Relaxed structures from a DFT study of one triplet O2 molecule in organosilicate glass (SiCOH) with CH2 as a quarter of its bridges (modelled as Si32C16O48H32)

They can include metastable forms, forms that only their symmetry keeps from distorting, and reference structures, such as a clean host or a free molecule. Many lattices were held, and may come from another functional. Learned potentials proposed many of the starting structures, and made any amorphous part.

A cell of the film with one added O2 (16 C, 32 H, 50 O and 32 Si atoms, net moment 2 μB), relaxed in r2SCAN+rVV10:
130
Lattice="12.4767 0.0585 -0.1955 0.0595 11.8126 0.023 -0.1961 0.0232 11.8297" pbc="T T T"
Si 1.916 10.913 0.069
H 2.282 3.857 0.175
C 2.31 2.793 0.44
C 10.253 0.22 0.51
H 7.619 8.546 0.51
H 1.263 2.497 0.604
O 0.46 11.235 0.644
Si 6.681 6.281 0.69
H 9.383 11.479 0.715
H 10.05 1.257 0.807
H 8.862 7.367 0.916
H 7.397 3.929 0.961
H 2.429 5.899 1.03
O 5.147 6.756 1.111
C 7.832 7.677 1.151
O 2.926 10.723 1.317
O 5.315 11.795 1.277
Si 11.71 11.309 1.504
C 7.134 4.741 1.65
O 4.715 3.255 1.942
O 11.384 9.754 1.934
H 11.916 5.091 2.024
Si 3.193 2.69 2.065
C 2.484 6.261 2.064
H 1.918 7.204 2.09
Si 3.997 11.549 2.199
H 8.017 4.936 2.273
Si 4.253 6.644 2.48
O 3.279 1.152 2.614
Si 5.792 4.169 2.763
O 8.148 0.185 2.885
Si 7.822 8.267 2.906
C 12.162 0.484 2.971
H 11.63 1.444 2.965
C 12.309 4.987 3.045
H 0.752 0.665 3.05
O 2.339 3.572 3.129
O 6.607 9.316 3.179
Si 1.706 5.084 3.271
O 9.23 8.989 3.251
Si 10.838 9.092 3.314
H 12.087 3.955 3.361
O 4.952 5.445 3.358
O 4.31 8.017 3.351
O 11.516 7.642 3.538
O 4.381 10.676 3.487
O 7.2 0.351 3.642
Si 5.139 9.297 3.872
O 6.44 3.317 3.973
O 7.604 7.065 3.992
H 9.149 2.162 4.091
Si 11.428 6.146 4.204
O 9.83 5.772 4.359
O 11.239 10.069 4.53
O 2.128 5.661 4.735
Si 11.98 11.52 4.667
H 9.783 3.598 4.858
C 9.127 2.739 5.026
Si 8.509 6.34 5.136
Si 7.39 3.365 5.294
O 10.945 0.671 5.508
O 5.222 9.267 5.493
H 1.517 10.227 5.504
H 1.741 0.158 5.62
C 1.064 11.176 5.817
C 12.162 6.055 5.913
C 7.477 5.07 5.973
H 6.463 5.487 6.04
Si 1.489 5.552 6.231
Si 9.836 1.556 6.261
O 9.028 7.381 6.284
O 6.175 11.592 6.34
O 6.629 2.382 6.361
H 1.351 3.071 6.416
H 12.014 7.045 6.367
H 11.55 5.357 6.504
H 2.966 3.72 6.665
Si 5.997 10.023 6.69
O 8.585 0.63 6.757
C 1.906 3.869 6.928
O 7.465 9.372 6.867
Si 7.007 0.953 6.986
H 7.854 4.984 7.003
O 2.242 6.668 7.15
H 4.976 6.953 7.282
Si 8.42 8.244 7.519
O 10.572 2.222 7.568
O 11.617 10.5 7.591
Si 0.609 11.154 7.59
H 5.035 5.343 7.981
O 0.423 0.892 8.053
O 5.166 9.878 8.083
C 4.848 6.399 8.227
O 9.651 8.888 8.328
H 12.367 7.55 8.393
O 7.546 7.304 8.513
O 1.647 10.32 8.525
O 6.7 1.019 8.58
Si 11.843 1.962 8.558
Si 3.038 6.616 8.582
Si 1.699 3.712 8.759
Si 11.047 9.552 8.79
O 0.116 3.319 9.036
C 12.351 8.304 9.191
O 2.795 8.065 9.281
O 2.595 2.506 9.413
Si 6.186 6.97 9.388
Si 1.542 9.053 9.545
C 2.209 5.296 9.615
Si 5.7 9.867 9.622
O 7.234 10.454 9.624
O 8.996 0.589 9.744
Si 7.453 0.239 9.78
O 11.41 1.321 9.988
H 1.314 5.778 10.036
H 12.11 7.787 10.129
O 5.729 8.354 10.149
O 10.824 10.497 10.101
Si 10.363 0.195 10.528
H 2.86 5.059 10.466
H 5.901 4.892 10.649
H 7.579 5.371 10.583
O 4.868 10.831 10.631
C 6.564 5.768 10.729
O 2.085 0.351 10.916
Si 2.776 1.818 10.864
O 4.372 1.596 11.077
O 1.701 9.568 11.071
O 6.8 0.664 11.208
Si 5.246 0.318 11.511

A cell of the film with one added O2 (16 C, 32 H, 50 O and 32 Si atoms, net moment 2 μB), relaxed in r2SCAN+rVV10:
130
Lattice="12.0024 0.1335 0.069 0.1336 11.9619 -0.0575 0.0689 -0.0571 11.9627" pbc="T T T"
H 1.13 5.491 0.105
Si 3.201 9.641 0.079
H 7.176 0.162 0.155
H 4.363 7.589 0.392
C 4.734 8.629 0.351
O 10.416 10.005 0.442
O 5.242 2.764 0.621
C 8.246 11.789 0.557
H 8.763 0.71 0.7
O 1.978 1.687 1.042
O 6.351 5.01 1.454
Si 10.418 6.491 1.525
O 7.115 7.534 1.462
O 2.356 9.823 1.466
H 9.099 4.46 1.735
Si 5.94 8.654 1.752
Si 5.697 3.596 1.913
O 2.604 1.282 2.013
O 11.882 5.988 2.031
Si 10.455 9.577 1.996
O 10.234 7.986 2.126
O 6.647 10.079 2.072
C 9.076 5.448 2.211
Si 7.35 6.081 2.176
Si 7.905 11.11 2.235
O 11.89 10.01 2.581
O 6.8 2.731 2.702
Si 1.415 9.382 2.716
O 2.304 5.345 2.791
O 9.235 10.32 2.771
O 4.434 3.84 2.876
O 1.406 7.783 2.958
Si 0.973 6.225 3.111
O 5.158 8.165 3.107
H 9.29 5.298 3.279
O 7.429 0.271 3.403
O 6.855 6.252 3.736
H 4.231 11.761 3.682
Si 3.468 4.763 3.775
Si 7.167 1.782 3.962
O 1.942 10.128 4.038
H 9.169 3.122 4.058
Si 5.528 7.045 4.23
H 5.299 10.487 4.224
O 4.305 6.012 4.407
H 11.439 5.153 4.556
C 4.541 11.197 4.574
H 2.215 2.933 4.724
C 8.616 2.536 4.804
C 0.252 5.708 4.755
O 5.883 1.657 4.961
H 9.294 1.718 5.09
C 2.677 3.841 5.14
Si 3.054 10.286 5.189
H 11.788 6.695 5.333
O 5.838 7.761 5.652
O 3.441 8.801 5.736
Si 5.166 0.459 5.781
H 3.418 3.506 5.877
Si 1.349 4.826 5.98
H 9.641 5.629 6.014
H 7.907 5.893 6.168
Si 8.489 3.476 6.44
O 2.384 11.11 6.427
C 8.749 5.316 6.573
O 3.995 1.117 6.719
Si 4.688 8.319 6.656
O 6.389 11.747 6.748
O 1.991 5.982 6.916
H 11.065 0.278 7.008
O 0.503 3.811 6.952
H 6.102 3.617 7.146
O 9.786 2.875 7.248
H 9.507 11.862 7.283
Si 2.705 0.399 7.404
O 1.466 1.414 7.431
H 6.759 1.992 7.377
C 6.991 3.059 7.467
O 5.181 9.565 7.542
O 4.223 7.143 7.641
C 10.325 0.19 7.815
O 7.739 9.914 8.04
Si 6.312 10.65 7.952
Si 0.864 2.744 8.12
Si 2.729 6.747 8.113
H 11.335 6.259 8.237
Si 8.952 5.86 8.371
O 8.395 7.393 8.426
Si 10.093 1.906 8.515
O 1.88 8.065 8.496
O 10.199 9.357 8.539
H 1.2 10.572 8.454
O 3.21 11.837 8.831
H 10.941 4.696 8.89
Si 8.677 8.902 8.901
C 10.71 5.763 8.999
Si 10.846 10.813 8.969
O 11.559 2.46 9.053
O 1.994 3.353 9.094
Si 7.4 3.405 9.236
O 7.999 4.929 9.333
C 0.599 10.376 9.348
O 2.905 5.819 9.407
C 5.922 11.387 9.601
H 6.43 0.312 9.761
C 8.744 2.211 9.79
Si 1.194 8.7 9.837
H 8.313 1.245 10.073
H 0.899 11.125 10.092
Si 4.218 11.911 10.105
O 6.045 3.304 10.15
Si 2.337 4.518 10.179
H 6.293 10.677 10.349
O 10.01 11.342 10.285
O 12.075 7.799 10.449
O 4.146 1.491 10.622
Si 11.495 6.281 10.611
H 9.214 2.598 10.706
C 8.382 9.07 10.725
H 7.31 9.038 10.935
O 2.335 8.778 10.997
Si 4.785 2.896 11.069
O 3.595 3.992 11.068
C 0.841 4.974 11.136
H 8.793 8.168 11.2
O 3.643 11.023 11.35
H 5.358 8.606 11.364
H 0.34 4.046 11.453
Si 9.269 10.525 11.473
O 10.427 6.37 11.866

A cell of the film with one added O2 (16 C, 32 H, 50 O and 32 Si atoms, net moment 2 μB), relaxed in r2SCAN+rVV10:
130
Lattice="12.0024 0.1335 0.069 0.1336 11.9619 -0.0575 0.0689 -0.0571 11.9627" pbc="T T T"
H 7.176 0.168 0.147
H 1.13 5.491 0.105
Si 3.208 9.636 0.081
H 4.374 7.586 0.398
C 4.743 8.627 0.354
O 10.425 10.021 0.434
C 8.247 11.797 0.55
O 5.258 2.777 0.618
H 8.762 0.72 0.691
O 6.359 5.021 1.464
Si 10.422 6.498 1.522
O 7.127 7.542 1.472
O 2.367 9.814 1.471
H 9.11 4.465 1.757
Si 5.948 8.659 1.757
Si 5.703 3.605 1.914
O 11.889 6.002 2.029
Si 10.463 9.587 1.986
O 10.234 7.997 2.111
O 6.652 10.087 2.07
C 9.086 5.457 2.223
Si 7.36 6.089 2.187
Si 7.91 11.119 2.228
O 11.897 10.014 2.575
O 6.804 2.738 2.704
Si 1.42 9.384 2.72
O 2.31 5.354 2.793
O 9.244 10.334 2.76
O 4.436 3.843 2.873
O 1.406 7.788 2.977
Si 0.976 6.229 3.116
O 5.169 8.174 3.114
H 9.305 5.32 3.292
O 7.436 0.277 3.401
O 6.865 6.26 3.746
H 4.218 11.785 3.689
Si 3.474 4.769 3.774
Si 7.174 1.787 3.962
O 1.943 10.138 4.04
H 9.169 3.135 4.05
Si 5.536 7.051 4.236
H 5.293 10.505 4.205
O 4.314 6.015 4.406
H 11.45 5.132 4.548
C 4.539 11.209 4.571
H 2.224 2.938 4.728
C 8.626 2.543 4.798
C 0.253 5.697 4.753
O 5.893 1.66 4.964
H 9.31 1.729 5.079
C 2.685 3.847 5.142
Si 3.056 10.293 5.19
H 11.776 6.678 5.329
O 8.78 8.53 5.274
O 9.998 8.647 5.311
O 5.838 7.762 5.661
O 3.445 8.809 5.736
Si 5.173 0.463 5.782
H 3.428 3.514 5.878
Si 1.354 4.828 5.98
H 9.654 5.63 6.015
H 7.921 5.897 6.161
Si 8.499 3.479 6.436
O 2.39 11.115 6.431
C 8.759 5.319 6.571
O 4.005 1.12 6.724
Si 4.689 8.325 6.66
O 6.396 11.746 6.745
O 1.991 5.989 6.912
H 11.074 0.279 7.002
O 0.509 3.814 6.954
H 6.11 3.62 7.138
O 9.794 2.876 7.244
H 9.515 11.864 7.273
Si 2.712 0.404 7.408
O 1.474 1.418 7.43
H 6.768 1.995 7.371
C 6.999 3.062 7.461
O 5.182 9.57 7.548
O 4.22 7.15 7.644
C 10.333 0.19 7.808
O 7.741 9.916 8.044
Si 6.316 10.654 7.954
Si 0.87 2.746 8.121
Si 2.726 6.753 8.113
H 11.336 6.276 8.236
Si 8.957 5.862 8.37
O 8.398 7.394 8.425
Si 10.099 1.906 8.51
O 1.874 8.068 8.497
O 10.201 9.357 8.535
H 1.207 10.578 8.467
O 3.213 11.843 8.836
H 10.952 4.705 8.877
Si 8.681 8.903 8.903
C 10.716 5.77 8.996
Si 10.849 10.814 8.963
O 11.564 2.46 9.052
O 1.999 3.354 9.096
Si 7.404 3.406 9.23
O 8.003 4.93 9.33
O 2.904 5.823 9.405
C 0.6 10.378 9.355
C 5.927 11.396 9.601
H 6.431 0.324 9.757
C 8.747 2.211 9.783
Si 1.194 8.702 9.842
H 8.315 1.244 10.062
O 6.046 3.301 10.14
H 0.891 11.125 10.103
Si 4.222 11.913 10.11
Si 2.342 4.521 10.179
O 10.007 11.347 10.274
H 6.304 10.69 10.35
O 12.074 7.801 10.456
O 4.146 1.491 10.635
Si 11.497 6.282 10.61
H 9.216 2.594 10.702
C 8.388 9.072 10.727
H 7.315 9.04 10.937
O 2.339 8.776 10.999
Si 4.79 2.899 11.069
O 3.602 3.996 11.066
C 0.844 4.975 11.136
H 8.799 8.172 11.204
O 3.65 11.016 11.35
H 5.367 8.604 11.368
H 0.343 4.046 11.45
Si 9.272 10.532 11.468
O 10.427 6.364 11.865

A cell of the film with one added O2 (16 C, 32 H, 50 O and 32 Si atoms, net moment 2 μB), relaxed in r2SCAN+rVV10:
130
Lattice="12.0024 0.1335 0.069 0.1336 11.9619 -0.0575 0.0689 -0.0571 11.9627" pbc="T T T"
H 1.135 5.496 0.097
Si 3.201 9.633 0.072
H 7.18 0.172 0.162
C 4.739 8.629 0.349
H 4.371 7.588 0.392
O 10.419 10.014 0.45
O 5.251 2.773 0.614
C 8.25 11.799 0.564
H 8.765 0.721 0.709
O 6.358 5.014 1.459
Si 10.422 6.498 1.519
O 7.121 7.538 1.461
O 2.344 9.794 1.453
H 9.109 4.463 1.739
Si 5.944 8.657 1.752
Si 5.699 3.6 1.909
O 11.893 6.005 2.018
Si 10.454 9.582 2.002
O 10.232 7.991 2.124
O 6.65 10.083 2.071
C 9.085 5.453 2.211
Si 7.359 6.086 2.177
Si 7.907 11.115 2.24
O 11.889 10.013 2.591
O 6.796 2.731 2.702
Si 1.413 9.38 2.719
O 2.312 5.361 2.792
O 9.236 10.325 2.778
O 4.432 3.842 2.867
O 1.392 7.788 2.999
Si 0.97 6.224 3.115
O 5.163 8.167 3.107
H 9.302 5.31 3.279
O 7.43 0.274 3.411
O 6.868 6.26 3.738
H 4.233 11.784 3.686
Si 3.474 4.769 3.772
Si 7.17 1.788 3.965
H 9.161 3.142 4.048
O 1.96 10.149 4.02
Si 5.538 7.049 4.23
H 5.306 10.507 4.212
O 4.32 6.009 4.407
H 11.469 5.067 4.511
C 4.548 11.211 4.572
H 2.234 2.929 4.723
C 0.24 5.659 4.736
C 8.621 2.549 4.797
O 5.891 1.666 4.971
H 9.309 1.737 5.076
C 2.687 3.841 5.138
Si 3.062 10.294 5.181
H 11.721 6.615 5.31
O 10.513 8.845 5.444
O 5.844 7.764 5.653
O 3.448 8.808 5.721
Si 5.171 0.466 5.787
O 11.461 9.535 5.801
H 3.432 3.514 5.874
Si 1.348 4.814 5.972
H 9.644 5.64 6.016
H 7.91 5.898 6.169
Si 8.494 3.483 6.437
O 2.39 11.109 6.423
C 8.753 5.324 6.575
Si 4.688 8.323 6.649
O 3.997 1.12 6.723
O 6.39 11.749 6.754
O 1.977 5.99 6.893
H 11.064 0.275 7.011
O 0.508 3.804 6.953
H 6.106 3.623 7.14
O 9.788 2.875 7.246
H 9.505 11.858 7.278
Si 2.707 0.397 7.405
O 1.464 1.407 7.43
H 6.765 1.998 7.371
C 6.995 3.065 7.462
O 5.178 9.566 7.542
O 4.213 7.144 7.626
C 10.321 0.187 7.815
O 7.735 9.914 8.047
Si 6.309 10.65 7.957
Si 0.864 2.736 8.121
Si 2.719 6.747 8.094
H 11.328 6.293 8.232
Si 8.953 5.864 8.374
O 8.389 7.394 8.441
H 1.191 10.564 8.434
Si 10.091 1.904 8.512
O 1.866 8.062 8.48
O 10.193 9.356 8.558
O 3.21 11.836 8.832
H 10.958 4.714 8.864
Si 8.67 8.904 8.915
C 10.715 5.777 8.991
Si 10.844 10.814 8.973
O 11.557 2.455 9.052
O 1.994 3.342 9.097
Si 7.401 3.406 9.231
O 8.005 4.927 9.335
C 0.601 10.377 9.337
O 2.898 5.812 9.382
C 5.919 11.389 9.604
H 6.426 0.316 9.761
C 8.741 2.209 9.785
Si 1.196 8.701 9.827
H 8.309 1.242 10.065
O 6.042 3.301 10.139
H 0.912 11.129 10.072
Si 4.215 11.912 10.109
Si 2.338 4.518 10.17
O 10.017 11.35 10.292
H 6.293 10.682 10.354
O 12.078 7.805 10.452
O 4.139 1.492 10.627
Si 11.498 6.287 10.607
H 9.21 2.592 10.704
C 8.378 9.08 10.738
O 2.35 8.774 10.974
H 7.308 9.053 10.956
Si 4.784 2.898 11.065
O 3.598 3.998 11.06
C 0.844 4.979 11.129
H 8.79 8.179 11.214
H 0.342 4.052 11.448
H 5.363 8.605 11.363
O 3.64 11.02 11.352
Si 9.272 10.535 11.48
O 10.428 6.375 11.861

A cell of the film with one added O2 (16 C, 32 H, 50 O and 32 Si atoms, net moment 2 μB), relaxed in r2SCAN+rVV10:
130
Lattice="12.0024 0.1335 0.069 0.1336 11.9619 -0.0575 0.0689 -0.0571 11.9627" pbc="T T T"
H 1.134 5.5 0.091
Si 3.205 9.638 0.076
H 7.18 0.166 0.156
C 4.74 8.628 0.343
H 4.371 7.587 0.387
O 10.409 9.991 0.438
O 5.245 2.775 0.619
C 8.251 11.79 0.556
H 8.77 0.709 0.695
O 6.35 5.018 1.461
Si 10.426 6.491 1.521
O 7.125 7.537 1.454
O 2.369 9.821 1.468
H 9.101 4.463 1.711
Si 5.947 8.655 1.744
Si 5.699 3.601 1.914
O 11.891 5.985 2.022
Si 10.457 9.574 1.994
O 10.243 7.983 2.134
O 6.652 10.081 2.066
C 9.082 5.444 2.199
Si 7.359 6.086 2.173
Si 7.911 11.111 2.233
O 11.896 10.015 2.567
O 6.806 2.734 2.698
Si 1.418 9.38 2.71
O 2.315 5.351 2.796
O 9.241 10.322 2.77
O 4.438 3.837 2.882
O 1.404 7.783 2.953
Si 0.977 6.223 3.107
O 5.165 8.168 3.099
H 9.296 5.28 3.265
O 7.431 0.272 3.401
O 6.874 6.267 3.735
H 4.191 11.8 3.684
Si 3.479 4.77 3.78
O 0.472 1.185 3.875
Si 7.17 1.784 3.958
O 1.935 10.125 4.037
H 9.192 3.101 4.062
Si 5.543 7.054 4.226
H 5.278 10.519 4.176
O 4.324 6.016 4.404
H 11.445 5.141 4.544
O 11.7 0.632 4.598
C 4.524 11.218 4.557
H 2.241 2.942 4.749
C 0.251 5.703 4.746
C 8.62 2.53 4.805
O 5.886 1.662 4.957
H 9.281 1.703 5.105
C 2.692 3.859 5.155
Si 3.052 10.292 5.182
H 11.776 6.688 5.32
O 5.848 7.773 5.646
O 3.45 8.811 5.728
Si 5.162 0.465 5.772
H 3.435 3.541 5.898
Si 1.348 4.833 5.978
H 9.638 5.63 6.01
H 7.904 5.889 6.162
Si 8.492 3.474 6.438
O 2.382 11.116 6.42
C 8.747 5.315 6.569
Si 4.693 8.322 6.649
O 3.995 1.123 6.713
O 6.381 11.74 6.733
O 0.498 3.812 6.941
O 1.969 5.996 6.92
H 11.081 0.286 7.026
H 6.103 3.605 7.14
O 9.789 2.877 7.247
H 9.52 11.867 7.272
Si 2.704 0.406 7.398
O 1.464 1.419 7.421
H 6.769 1.984 7.376
C 6.994 3.052 7.465
O 4.223 7.135 7.618
O 5.179 9.56 7.551
C 10.33 0.195 7.821
Si 6.31 10.652 7.946
O 7.738 9.919 8.033
Si 0.864 2.75 8.112
Si 2.731 6.755 8.107
H 11.331 6.248 8.23
Si 8.947 5.861 8.366
O 8.395 7.396 8.419
Si 10.096 1.91 8.516
O 1.899 8.082 8.494
O 10.198 9.361 8.537
H 1.198 10.579 8.453
O 3.209 11.846 8.825
H 10.93 4.691 8.893
Si 8.676 8.905 8.895
C 10.704 5.76 8.996
Si 10.846 10.815 8.971
O 11.563 2.465 9.051
O 1.998 3.363 9.079
Si 7.399 3.405 9.232
O 7.99 4.933 9.327
C 0.601 10.38 9.348
O 2.911 5.827 9.401
C 5.923 11.402 9.59
H 6.424 0.334 9.737
C 8.748 2.219 9.791
Si 1.198 8.705 9.834
H 8.322 1.253 10.081
O 6.042 3.298 10.144
H 0.9 11.129 10.091
Si 4.218 11.915 10.1
Si 2.341 4.525 10.168
H 6.306 10.704 10.343
O 10.011 11.342 10.288
O 12.076 7.8 10.428
O 4.138 1.491 10.63
Si 11.495 6.285 10.602
H 9.218 2.613 10.705
C 8.374 9.073 10.717
H 7.3 9.047 10.922
O 2.328 8.775 11.004
Si 4.782 2.897 11.068
O 3.595 3.995 11.06
C 0.844 4.98 11.125
H 8.777 8.168 11.194
O 3.647 11.015 11.337
H 0.345 4.052 11.445
H 5.362 8.604 11.355
Si 9.266 10.521 11.471
O 10.434 6.381 11.862

A cell of the film with one added O2 (16 C, 32 H, 50 O and 32 Si atoms, net moment 2 μB), relaxed in r2SCAN+rVV10:
130
Lattice="12.0024 0.1335 0.069 0.1336 11.9619 -0.0575 0.0689 -0.0571 11.9627" pbc="T T T"
H 1.144 5.533 0.11
Si 3.219 9.691 0.084
H 7.202 0.219 0.158
O 1.349 1.618 0.183
H 4.38 7.638 0.395
C 4.752 8.678 0.353
O 10.435 10.052 0.447
O 5.265 2.81 0.625
C 8.269 11.839 0.561
H 8.79 0.757 0.707
O 2.035 1.768 1.186
O 6.363 5.06 1.46
Si 10.436 6.54 1.527
O 7.133 7.583 1.462
O 2.375 9.872 1.471
H 9.116 4.51 1.721
Si 5.959 8.703 1.754
Si 5.713 3.644 1.917
O 11.9 6.037 2.036
Si 10.472 9.625 2
O 10.25 8.034 2.13
O 6.666 10.129 2.072
C 9.093 5.493 2.206
Si 7.369 6.13 2.176
Si 7.924 11.159 2.237
O 11.908 10.058 2.586
O 6.819 2.783 2.708
Si 1.433 9.431 2.72
O 2.322 5.395 2.795
O 9.253 10.369 2.775
O 4.447 3.882 2.877
O 1.424 7.832 2.963
Si 0.991 6.273 3.116
O 5.179 8.215 3.11
H 9.307 5.333 3.272
O 7.446 0.321 3.406
O 6.879 6.303 3.737
H 4.227 11.836 3.692
Si 3.486 4.811 3.777
Si 7.187 1.832 3.967
O 1.959 10.178 4.042
H 9.191 3.169 4.064
Si 5.55 7.093 4.231
H 5.307 10.557 4.202
O 4.329 6.057 4.405
H 11.458 5.202 4.562
C 4.551 11.259 4.572
H 2.236 2.984 4.733
C 8.637 2.584 4.809
C 0.272 5.757 4.76
O 5.905 1.709 4.968
H 9.314 1.765 5.097
C 2.697 3.893 5.146
Si 3.072 10.338 5.192
H 11.808 6.745 5.338
O 5.858 7.805 5.655
O 3.465 8.854 5.736
Si 5.183 0.511 5.786
H 3.44 3.56 5.883
Si 1.367 4.874 5.985
H 9.658 5.678 6.016
H 7.925 5.941 6.172
Si 8.509 3.525 6.445
O 2.404 11.159 6.431
C 8.767 5.365 6.576
O 4.014 1.169 6.725
Si 4.709 8.366 6.657
O 6.405 11.794 6.75
O 2.006 6.027 6.927
H 11.083 0.331 7.013
O 0.52 3.855 6.952
H 6.121 3.663 7.151
O 9.805 2.926 7.255
H 9.527 11.914 7.287
Si 2.725 0.448 7.411
O 1.485 1.461 7.44
H 6.781 2.04 7.385
C 7.011 3.107 7.474
O 5.203 9.609 7.547
O 4.241 7.189 7.638
C 10.345 0.242 7.82
O 7.761 9.965 8.04
Si 6.332 10.697 7.955
Si 0.883 2.793 8.124
Si 2.75 6.795 8.12
H 11.354 6.316 8.238
Si 8.972 5.91 8.374
O 8.415 7.443 8.429
Si 10.113 1.957 8.521
O 1.903 8.115 8.501
O 10.22 9.407 8.541
H 1.219 10.62 8.453
O 3.232 11.882 8.835
H 10.964 4.75 8.887
Si 8.698 8.952 8.903
C 10.731 5.816 9
Si 10.867 10.864 8.972
O 11.579 2.511 9.059
O 2.015 3.407 9.093
Si 7.42 3.456 9.241
O 8.02 4.98 9.338
C 0.62 10.427 9.349
O 2.931 5.87 9.416
C 5.943 11.429 9.605
H 6.456 0.35 9.773
C 8.763 2.262 9.796
Si 1.214 8.752 9.84
H 8.332 1.295 10.077
H 0.922 11.177 10.09
Si 4.241 11.957 10.108
O 6.064 3.361 10.156
Si 2.358 4.568 10.183
H 6.31 10.713 10.35
O 10.033 11.392 10.29
O 12.094 7.851 10.451
O 4.173 1.538 10.62
Si 11.515 6.334 10.612
H 9.233 2.646 10.714
C 8.404 9.12 10.726
H 7.332 9.083 10.939
O 2.353 8.83 11.001
Si 4.806 2.944 11.074
O 3.61 4.034 11.076
C 0.859 5.024 11.136
H 8.819 8.218 11.2
H 0.354 4.095 11.443
H 5.375 8.655 11.366
O 3.664 11.072 11.355
Si 9.29 10.574 11.476
O 10.448 6.422 11.868

A cell of the film with one added O2 (16 C, 32 H, 50 O and 32 Si atoms, net moment 2 μB), relaxed in r2SCAN+rVV10:
130
Lattice="12.0024 0.1335 0.069 0.1336 11.9619 -0.0575 0.0689 -0.0571 11.9627" pbc="T T T"
H 5.692 9.955 0.013
Si 3.331 9.773 0.06
H 0.96 4.983 0.192
O 3.031 6.582 0.421
C 5.058 9.138 0.38
H 7.122 11.933 0.356
O 5.094 2.74 0.514
O 10.344 9.963 0.457
O 4.15 6.201 0.737
C 8.122 11.662 0.719
H 8.572 0.634 0.78
O 2.423 9.77 1.405
O 6.464 4.768 1.509
Si 10.414 6.494 1.512
O 7.028 7.394 1.469
H 9.185 4.422 1.835
Si 5.638 3.414 1.857
Si 6.001 8.619 1.885
O 11.904 6.015 1.965
Si 10.509 9.546 2.003
C 9.11 5.438 2.24
Si 7.344 5.957 2.192
O 10.21 7.97 2.152
O 6.584 2.305 2.536
O 6.842 9.883 2.479
O 11.993 9.918 2.476
Si 8.005 11.03 2.458
Si 1.507 9.308 2.659
O 2.26 5.199 2.762
O 4.421 3.729 2.863
O 1.529 7.713 2.919
O 9.424 10.354 2.889
Si 0.999 6.182 3.056
O 5.096 8.047 3.12
H 9.357 5.374 3.31
O 7.601 0.208 3.64
Si 3.428 4.636 3.749
O 6.812 6.132 3.741
H 4.314 11.661 3.706
Si 7.106 1.73 3.963
H 8.026 3.87 4.04
O 2.004 10.08 3.976
Si 5.475 6.912 4.23
H 9.336 2.729 4.264
H 5.353 10.396 4.326
O 4.245 5.892 4.382
H 11.431 5.144 4.463
C 8.316 2.97 4.595
C 4.581 11.114 4.623
C 0.235 5.702 4.681
H 2.143 2.861 4.794
O 5.855 1.608 5
C 2.629 3.781 5.149
H 11.76 6.693 5.242
Si 3.06 10.221 5.181
O 5.775 7.585 5.67
O 3.407 8.726 5.726
Si 5.159 0.406 5.828
H 3.364 3.479 5.906
Si 1.298 4.822 5.927
H 8.304 5.92 6.13
H 9.988 5.404 6.167
Si 8.447 3.485 6.387
O 2.344 11.05 6.389
C 9.012 5.249 6.642
Si 4.649 8.228 6.645
O 3.95 1.059 6.72
O 0.397 3.787 6.834
O 6.398 11.752 6.815
O 1.896 5.994 6.879
O 9.592 2.468 6.972
H 11.409 12.018 7.11
H 6.193 4.107 7.201
H 9.714 11.57 7.248
O 1.382 1.365 7.345
H 6.423 2.353 7.291
Si 2.631 0.353 7.361
C 6.92 3.316 7.437
O 5.235 9.495 7.427
O 4.118 7.133 7.693
C 10.574 11.953 7.819
Si 6.331 10.572 7.935
Si 0.746 2.705 7.994
Si 2.596 6.759 8.104
O 7.776 9.864 8.067
Si 10.003 1.734 8.365
Si 9.116 5.849 8.419
H 11.307 6.806 8.357
O 8.403 7.325 8.461
O 1.766 8.096 8.505
H 11.348 5.082 8.613
O 10.223 9.247 8.736
O 3.106 11.807 8.805
O 11.398 2.473 8.878
O 1.874 3.316 8.967
C 10.885 6.005 8.986
Si 8.663 8.831 8.974
Si 7.445 3.442 9.205
Si 10.834 10.723 9.165
H 1.248 10.972 9.336
O 8.269 4.846 9.404
O 2.683 5.808 9.389
H 8.02 1.095 9.607
C 8.607 2.024 9.592
C 5.785 11.085 9.611
C 0.512 10.329 9.828
Si 1.312 8.674 9.971
Si 4.184 11.905 10.027
Si 2.222 4.431 10.1
H 5.778 10.102 10.098
H 6.585 11.653 10.104
O 6.123 3.47 10.176
O 4.348 1.505 10.311
O 9.826 11.304 10.345
H 9.025 2.119 10.603
Si 11.586 6.264 10.693
O 0.38 7.561 10.698
C 8.292 8.983 10.783
Si 4.808 2.918 10.926
O 3.549 3.922 10.876
O 2.676 8.826 10.873
H 0.437 10.711 10.858
H 7.219 8.916 10.955
H 0.135 3.803 11.141
C 0.728 4.73 11.122
H 8.717 8.088 11.259
O 3.549 11.227 11.38
H 5.264 8.26 11.623
Si 9.135 10.456 11.55
O 10.418 6.391 11.855
